Relaxed surfaces of PrPt2 (Fd-3m)

Miller indices refer to the conventional cell with roughly a = 7.8 Å. A slab's termination, or an adsorbate's site, needn't be the most stable one. Unless it was free, the lattice is the bulk crystal's, which may come from another functional.

A (100) slab with H added as an adsorbate (1 H, 8 Pr and 16 Pt atoms), relaxed in RPBE with the first 13 atoms held:
25
Lattice="7.8921 0 0 0 7.8921 0 0 0 23.4521" pbc="T T F"
Pr 2.96 4.933 6.722
Pt 2.333 2.19 7.661
Pt 0.217 4.307 7.661
Pt 5.702 5.559 7.661
Pt 3.586 7.675 7.661
Pr 5.332 2.56 8.033
Pr 0.587 7.305 8.033
Pt 0.048 2.021 9.364
Pt 5.871 7.844 9.364
Pt 1.986 3.959 9.719
Pt 3.933 5.906 9.719
Pr 2.96 0.987 10.476
Pr 6.906 4.933 10.476
Pt 7.889 0.029 11.258
Pt 5.927 1.936 11.264
Pt 3.991 3.897 11.58
Pt 1.934 5.967 11.584
Pr 1.374 3.373 12.896
Pr 4.551 6.496 12.894
Pt 1.742 0.313 13.334
Pt 4.174 1.657 13.33
Pt 6.274 3.738 13.293
Pt 7.542 6.126 13.294
Pr 6.903 0.987 14.227
H 2.916 1.051 14.453

A (100) slab with H added as an adsorbate (1 H, 8 Pr and 16 Pt atoms), relaxed in RPBE with the first 13 atoms held:
25
Lattice="7.8921 0 0 0 7.8921 0 0 0 23.4521" pbc="T T F"
Pr 2.96 4.933 6.722
Pt 2.333 2.19 7.661
Pt 0.217 4.307 7.661
Pt 5.702 5.559 7.661
Pt 3.586 7.675 7.661
Pr 5.332 2.56 8.033
Pr 0.587 7.305 8.033
Pt 0.048 2.021 9.364
Pt 5.871 7.844 9.364
Pt 1.986 3.959 9.719
Pt 3.933 5.906 9.719
Pr 2.96 0.987 10.476
Pr 6.906 4.933 10.476
Pt 5.928 1.979 11.214
Pt 7.846 0.027 11.283
Pt 3.995 3.905 11.583
Pt 1.879 5.945 11.592
Pr 1.423 3.353 12.923
Pr 4.548 6.523 12.881
Pt 1.795 0.356 13.292
Pt 4.189 1.611 13.286
Pt 6.324 3.715 13.264
Pt 7.64 6.136 13.37
Pr 6.917 1.017 14.24
H 6.56 6.31 14.631

A (100) slab with CH3 added as an adsorbate (1 C, 3 H, 8 Pr and 16 Pt atoms), relaxed in RPBE with the first 13 atoms held:
28
Lattice="7.8921 0 0 0 7.8921 0 0 0 23.4521" pbc="T T F"
Pr 2.96 4.933 6.722
Pt 2.333 2.19 7.661
Pt 0.217 4.307 7.661
Pt 5.702 5.559 7.661
Pt 3.586 7.675 7.661
Pr 5.332 2.56 8.033
Pr 0.587 7.305 8.033
Pt 0.048 2.021 9.364
Pt 5.871 7.844 9.364
Pt 1.986 3.959 9.719
Pt 3.933 5.906 9.719
Pr 2.96 0.987 10.476
Pr 6.906 4.933 10.476
Pt 5.923 1.984 11.204
Pt 7.817 7.888 11.297
Pt 3.991 3.92 11.586
Pt 1.871 5.956 11.591
Pr 4.594 6.539 12.832
Pr 1.437 3.387 12.942
Pt 6.323 3.76 13.23
Pt 1.813 0.374 13.272
Pt 4.184 1.641 13.273
Pt 7.676 6.173 13.485
Pr 6.916 1.039 14.204
C 6.9 6.35 15.503
H 5.918 6.847 15.695
H 6.794 5.359 15.959
H 7.659 6.891 16.105

A (100) slab (8 Pr and 16 Pt atoms), relaxed in RPBE with the first 13 atoms held:
24
Lattice="7.8921 0 0 0 7.8921 0 0 0 23.4521" pbc="T T F"
Pr 2.96 4.933 6.722
Pt 2.333 2.19 7.661
Pt 0.217 4.307 7.661
Pt 5.702 5.559 7.661
Pt 3.586 7.675 7.661
Pr 5.332 2.56 8.033
Pr 0.587 7.305 8.033
Pt 0.048 2.021 9.364
Pt 5.871 7.844 9.364
Pt 1.986 3.959 9.719
Pt 3.933 5.906 9.719
Pr 2.96 0.987 10.476
Pr 6.906 4.933 10.476
Pt 7.879 0.013 11.232
Pt 5.932 1.96 11.232
Pt 3.993 3.899 11.589
Pt 1.926 5.966 11.589
Pr 1.383 3.356 12.925
Pr 4.534 6.507 12.929
Pt 1.755 0.355 13.294
Pt 4.164 1.616 13.294
Pt 6.274 3.728 13.294
Pt 7.535 6.137 13.294
Pr 6.905 0.986 14.237
